Relaxed structures from a DFT study of the reaction SiH3Cl(g) → SiH2Cl* + H* (dissociative adsorption) at two bonded surface atoms (bare Ge and bare Ge) on otherwise H-covered Ge(110)

They can include metastable forms and reference structures, such as a clean host or a free molecule. Learned potentials proposed many of the starting structures, and made any amorphous part.

A slab (ClGe60H25Si), relaxed in r2SCAN+rVV10 with the first 24 atoms held:
87
Lattice="12.0007 0 0 0 11.3144 0 0 0 27.5" pbc="T T F"
H 0 0.889 6
H 4 0.889 6
H 8.001 0.889 6
H 2 3.354 6
H 6 3.354 6
H 10.001 3.354 6
H 0 6.546 6
H 4 6.546 6
H 8.001 6.546 6
H 2 9.011 6
H 6 9.011 6
H 10.001 9.011 6
Ge 0 0 7.257
Ge 4 0 7.257
Ge 8.001 0 7.257
Ge 2 4.243 7.257
Ge 6 4.243 7.257
Ge 10.001 4.243 7.257
Ge 0 5.657 7.257
Ge 4 5.657 7.257
Ge 8.001 5.657 7.257
Ge 2 9.9 7.257
Ge 6 9.9 7.257
Ge 10.001 9.9 7.257
Ge 4.006 1.414 9.236
Ge 7.992 1.412 9.241
Ge 11.998 1.414 9.236
Ge 2 2.817 9.223
Ge 5.999 2.833 9.237
Ge 9.997 2.826 9.238
Ge 0.001 7.078 9.231
Ge 4.003 7.071 9.246
Ge 8.002 7.073 9.236
Ge 2.004 8.485 9.237
Ge 6.002 8.483 9.236
Ge 10.001 8.488 9.237
Ge 0.009 0.001 11.229
Ge 5.998 4.246 11.228
Ge 9.997 4.249 11.223
Ge 2.008 4.256 11.197
Ge -0.001 5.664 11.221
Ge 7.996 5.664 11.23
Ge 2.01 9.898 11.23
Ge 5.993 9.872 11.245
Ge 9.998 9.912 11.224
Ge 4.011 11.308 11.223
Ge 7.989 11.313 11.239
Ge 4.004 5.671 11.258
Ge 4.039 1.413 13.21
Ge 7.993 1.425 13.227
Ge 11.997 1.422 13.222
Ge 2.026 2.802 13.179
Ge 10.003 2.831 13.212
Ge 6.01 2.864 13.237
Ge 7.996 7.064 13.234
Ge 11.994 7.114 13.19
Ge 5.968 8.445 13.247
Ge 2.016 8.491 13.23
Ge 9.977 8.5 13.213
Ge 3.956 6.992 13.334
Ge 2.2 4.565 14.855
Ge 0.03 5.648 15.145
Ge 5.936 4.314 15.199
Ge 10.026 4.259 15.18
Ge 8.003 5.62 15.196
Ge 1.997 9.929 15.202
Ge 5.998 9.908 15.199
Ge 9.997 9.924 15.187
Ge 4.004 11.305 15.188
Ge 7.993 11.302 15.193
Ge 11.997 11.31 15.194
Ge 4.076 5.926 15.653
H 4.016 0.903 16.434
H 11.98 0.9 16.441
H 1.969 3.076 16.396
H 6.072 3.353 16.405
H 10.077 3.374 16.441
H 0.106 6.533 16.405
H 8.04 6.536 16.437
H 10.009 9.026 16.439
H 7.99 0.875 16.453
H 1.999 9.04 16.459
H 5.995 9.039 16.471
Si 2.419 3.296 17.824
H 3.885 3.45 17.837
H 1.707 4.476 18.351
Cl 1.879 1.63 18.885

A slab (ClGe60H25Si), relaxed in r2SCAN+rVV10 with the first 24 atoms held:
87
Lattice="12.0007 0 0 0 11.3144 0 0 0 27.5" pbc="T T F"
H 0 0.889 6
H 4 0.889 6
H 8.001 0.889 6
H 2 3.354 6
H 6 3.354 6
H 10.001 3.354 6
H 0 6.546 6
H 4 6.546 6
H 8.001 6.546 6
H 2 9.011 6
H 6 9.011 6
H 10.001 9.011 6
Ge 0 0 7.257
Ge 4 0 7.257
Ge 8.001 0 7.257
Ge 2 4.243 7.257
Ge 6 4.243 7.257
Ge 10.001 4.243 7.257
Ge 0 5.657 7.257
Ge 4 5.657 7.257
Ge 8.001 5.657 7.257
Ge 2 9.9 7.257
Ge 6 9.9 7.257
Ge 10.001 9.9 7.257
Ge 4.007 1.413 9.236
Ge 7.992 1.41 9.242
Ge 11.997 1.414 9.236
Ge 2 2.815 9.223
Ge 6 2.834 9.239
Ge 9.996 2.825 9.238
Ge 0.001 7.079 9.23
Ge 4.003 7.073 9.244
Ge 8.002 7.074 9.237
Ge 2.004 8.486 9.237
Ge 6.002 8.484 9.237
Ge 10 8.489 9.238
Ge 0.01 0.003 11.231
Ge 5.997 4.246 11.232
Ge 2.009 4.259 11.191
Ge 9.998 4.25 11.222
Ge 0 5.665 11.22
Ge 7.996 5.664 11.23
Ge 2.011 9.899 11.231
Ge 5.992 9.871 11.249
Ge 9.999 9.912 11.227
Ge 4.011 11.311 11.227
Ge 7.988 11.313 11.243
Ge 4.004 5.673 11.254
Ge 0.002 1.436 13.218
Ge 4.037 1.421 13.21
Ge 7.992 1.43 13.229
Ge 2.03 2.822 13.188
Ge 10.002 2.836 13.212
Ge 6.008 2.871 13.247
Ge 7.995 7.058 13.238
Ge 11.995 7.111 13.193
Ge 5.967 8.437 13.249
Ge 2.015 8.492 13.231
Ge 9.976 8.495 13.213
Ge 3.949 6.983 13.334
Ge 2.218 4.585 14.861
Ge 5.93 4.319 15.213
Ge 10.029 4.262 15.181
Ge 0.038 5.645 15.154
Ge 8.003 5.617 15.203
Ge 2.005 9.935 15.203
Ge 6.003 9.904 15.196
Ge 9.995 9.921 15.184
Ge 4.016 11.307 15.184
Ge 7.996 11.305 15.194
Ge 11.996 11.307 15.178
Ge 4.08 5.94 15.676
H 1.882 2.847 16.347
H 4.048 0.902 16.431
H 11.951 0.896 16.435
H 6.056 3.359 16.419
H 10.07 3.366 16.435
H 0.092 6.544 16.404
H 8.047 6.54 16.439
H 10.016 9.031 16.441
H 8.001 0.871 16.459
H 6 9.041 16.472
H 1.997 9.05 16.463
Si 1.68 2.569 17.81
H 1.964 1.149 18.092
H 0.305 2.956 18.191
Cl 3.03 3.737 18.813

A slab (ClGe60H25Si), relaxed in r2SCAN+rVV10 with the first 24 atoms held:
87
Lattice="12.0007 0 0 0 11.3144 0 0 0 27.5" pbc="T T F"
H 0 0.889 6
H 4 0.889 6
H 8.001 0.889 6
H 2 3.354 6
H 6 3.354 6
H 10.001 3.354 6
H 0 6.546 6
H 4 6.546 6
H 8.001 6.546 6
H 2 9.011 6
H 6 9.011 6
H 10.001 9.011 6
Ge 0 0 7.257
Ge 4 0 7.257
Ge 8.001 0 7.257
Ge 2 4.243 7.257
Ge 6 4.243 7.257
Ge 10.001 4.243 7.257
Ge 0 5.657 7.257
Ge 4 5.657 7.257
Ge 8.001 5.657 7.257
Ge 2 9.9 7.257
Ge 6 9.9 7.257
Ge 10.001 9.9 7.257
Ge 4.006 1.414 9.236
Ge 7.993 1.413 9.239
Ge 11.998 1.414 9.237
Ge 1.999 2.818 9.23
Ge 5.999 2.832 9.237
Ge 9.997 2.826 9.237
Ge 0.002 7.078 9.23
Ge 4.002 7.072 9.243
Ge 8.002 7.073 9.237
Ge 2.004 8.486 9.236
Ge 6.001 8.484 9.237
Ge 10.001 8.489 9.238
Ge 0.01 0.007 11.234
Ge 4.01 0 11.228
Ge 7.99 0.004 11.238
Ge 5.998 4.242 11.229
Ge 9.999 4.246 11.223
Ge 2.007 4.253 11.212
Ge -0.001 5.662 11.219
Ge 4.004 5.667 11.248
Ge 7.996 5.659 11.227
Ge 2.01 9.904 11.226
Ge 5.994 9.879 11.242
Ge 9.998 9.916 11.223
Ge 4.037 1.414 13.222
Ge 7.993 1.428 13.229
Ge 11.999 1.425 13.234
Ge 2.027 2.811 13.221
Ge 10.004 2.833 13.217
Ge 6.008 2.865 13.244
Ge 7.994 7.057 13.23
Ge 11.991 7.119 13.179
Ge 5.975 8.447 13.237
Ge 2.014 8.491 13.217
Ge 9.971 8.497 13.205
Ge 3.958 7.001 13.305
Ge 2.208 4.601 14.871
Ge 0.029 5.665 15.138
Ge 5.928 4.327 15.197
Ge 10.031 4.266 15.181
Ge 8.004 5.621 15.199
Ge 2 9.92 15.192
Ge 6.001 9.898 15.193
Ge 9.99 9.91 15.182
Ge 4.009 11.293 15.192
Ge 7.994 11.297 15.189
Ge 11.991 11.289 15.191
Ge 4.09 5.967 15.62
H 4.027 0.878 16.443
H 6.031 3.38 16.418
H 10.082 3.382 16.442
H 8.041 6.542 16.436
H 0.084 6.56 16.393
H 1.998 9.024 16.446
H 9.996 9.01 16.433
H 7.991 0.865 16.453
H 11.959 0.858 16.451
H 6.01 9.026 16.462
Cl 1.79 2.985 17.327
H 2.019 5.644 18.444
H 4.08 4.318 18.498
Si 2.618 4.32 18.693
H 2.252 3.801 20.027
